Relaxed crystal structures

SrGa2Se4 (Cccm), relaxed in r2SCAN:
{"group": "Cccm", "cell": {"a": 6.29, "b": 10.979, "c": 11.032}, "sites": [["Sr", "4a", 0, 0, 0.25], ["Ga", "8l", 0.0012, 0.261, 0], ["Se", "8k", 0.25, 0.25, 0.1674], ["Se", "8l", 0.2336, 0.917, 0]]}

ThGe2As4 (Cccm), relaxed in r2SCAN:
{"group": "Cccm", "cell": {"a": 6.303, "b": 10.402, "c": 10.535}, "sites": [["Th", "4a", 0, 0, 0.25], ["Ge", "8l", 0.0033, 0.2656, 0], ["As", "8k", 0.25, 0.25, 0.1804], ["As", "8l", 0.2245, 0.9287, 0]]}

ThSi2As4 (Cccm), relaxed in r2SCAN:
{"group": "Cccm", "cell": {"a": 6.115, "b": 10.397, "c": 10.46}, "sites": [["Th", "4a", 0, 0, 0.25], ["Si", "8l", 0.0027, 0.261, 0], ["As", "8k", 0.25, 0.25, 0.1746], ["As", "8l", 0.2334, 0.9231, 0]]}

Be2ThTe4 (Cccm), relaxed in r2SCAN:
{"group": "Cccm", "cell": {"a": 6.556, "b": 10.821, "c": 10.841}, "sites": [["Th", "4a", 0, 0, 0.25], ["Be", "8l", 0.0017, 0.2563, 0], ["Te", "8k", 0.25, 0.25, 0.1701], ["Te", "8l", 0.242, 0.9201, 0]]}

Be2ThSe4 (Cccm), relaxed in r2SCAN:
{"group": "Cccm", "cell": {"a": 5.983, "b": 10.087, "c": 10.095}, "sites": [["Th", "4a", 0, 0, 0.25], ["Be", "8l", 0.0025, 0.2584, 0], ["Se", "8k", 0.25, 0.25, 0.1666], ["Se", "8l", 0.2404, 0.916, 0]]}

BaB2Se4 (Cccm), relaxed in r2SCAN:
{"group": "Cccm", "cell": {"a": 5.561, "b": 11.187, "c": 11.207}, "sites": [["Ba", "4a", 0, 0, 0.25], ["B", "8l", 0.0002, 0.252, 0], ["Se", "8k", 0.25, 0.25, 0.1376], ["Se", "8l", 0.248, 0.8878, 0]]}

BaSi2As2Te2 (Cccm), relaxed in r2SCAN:
{"group": "Cccm", "cell": {"a": 6.352, "b": 12.036, "c": 11.749}, "sites": [["Ba", "4a", 0, 0, 0.25], ["Si", "8l", 0.969, 0.2552, 0], ["Te", "8k", 0.25, 0.25, 0.1609], ["As", "8l", 0.2386, 0.9046, 0]]}

Be2ThTe2Se2 (Cccm), relaxed in r2SCAN:
{"group": "Cccm", "cell": {"a": 6.332, "b": 10.486, "c": 10.467}, "sites": [["Th", "4a", 0, 0, 0.25], ["Be", "8l", 0.9715, 0.2593, 0], ["Te", "8k", 0.25, 0.25, 0.1675], ["Se", "8l", 0.2313, 0.9163, 0]]}
